Relaxed structures: AlAs0.8125P0.1875/In0.125Al0.1875Ga0.6875As on GaAs(001)

Each layer is strained to the substrate's lattice, and an alloy is one quasirandom cell.

A superlattice of the two layers (Al29As44Ga17In2P4), relaxed in r2SCAN:
96
Lattice="7.9917 0 0 0 7.9917 0 0 0 34.0901" pbc="T T T"
Al 0.002 4.012 0.669
Al 3.995 4.002 0.659
Al 0.001 7.977 0.671
Al 3.994 7.988 0.666
As 2.004 4.01 2.089
As 5.989 4.009 2.084
As 2.002 7.978 2.091
As 5.99 7.98 2.087
Al 1.996 1.999 3.489
Al 5.996 1.999 3.487
Al 2.037 5.993 3.533
Al 5.955 5.994 3.528
As 0 1.998 4.915
As 3.997 1.998 4.896
As -0.001 5.994 4.916
P 3.998 5.994 4.899
Al 0 3.998 6.337
Al 3.997 4.037 6.271
Al 0 7.99 6.337
Al 3.997 7.95 6.271
As 2.023 4.002 7.723
As 5.97 4.002 7.724
As 2.023 7.985 7.724
As 5.97 7.986 7.725
Al 2.05 1.999 9.14
Al 5.943 1.998 9.14
Al 2.044 5.993 9.149
Al 5.948 5.993 9.149
As 0 1.999 10.517
P 3.996 1.999 10.516
As 0 5.993 10.516
P 3.996 5.992 10.518
Al 3.996 0.001 11.844
Al 3.996 3.995 11.85
Al 0 4.002 11.937
Al 0 7.985 11.933
As 2.026 4.004 13.313
As 5.966 4.005 13.315
As 2.028 7.983 13.306
As 5.964 7.982 13.307
Al 2.014 1.994 14.71
Al 5.977 1.994 14.712
Al 2.06 5.997 14.748
Al 5.93 5.997 14.752
As 0 1.987 16.105
As 3.995 1.995 16.145
As 0.001 6.004 16.091
P 3.992 5.996 16.141
Ga 0.002 4.004 17.496
Ga 3.992 4.04 17.518
Ga 3.992 7.947 17.527
Ga 0.003 7.983 17.536
As 1.977 4.007 18.93
As 6.011 4.014 18.913
As 1.999 7.979 18.969
As 5.992 7.973 18.95
Ga 6.003 2.014 20.322
Al 1.982 2.015 20.352
Al 1.975 5.975 20.379
Ga 6.014 5.976 20.377
As 4.01 2.087 21.708
As 3.996 5.9 21.749
As 7.968 1.997 21.786
As 7.988 5.994 21.84
Ga 4.026 3.976 23.24
Ga 7.969 3.976 23.245
In 4.017 0.014 23.251
Ga 7.956 0.019 23.252
As 2.003 3.898 24.619
As 1.896 0.099 24.714
As 5.997 3.992 24.721
As 6.08 7.989 24.813
Al 1.981 2.022 26.177
Ga 6.012 2.016 26.194
In 1.984 5.969 26.177
Ga 6.015 5.97 26.197
As 0.004 2.025 27.633
As 3.994 2.004 27.597
As 4.088 5.991 27.687
As 7.905 5.975 27.723
Ga 4.016 0.023 29.06
Ga 7.974 0.024 29.068
Ga 4.017 3.976 29.07
Ga 7.974 3.978 29.107
As 2.001 0.007 30.469
As 5.993 0.026 30.508
As 2.008 3.991 30.487
As 5.987 3.972 30.526
Al 1.997 1.995 31.906
Al 2.002 5.999 31.889
Ga 5.99 5.998 31.906
Ga 5.994 1.995 31.956
As 3.981 1.992 33.349
As 0.007 5.996 33.319
As 3.989 6.001 33.328
As 0.015 1.997 33.358
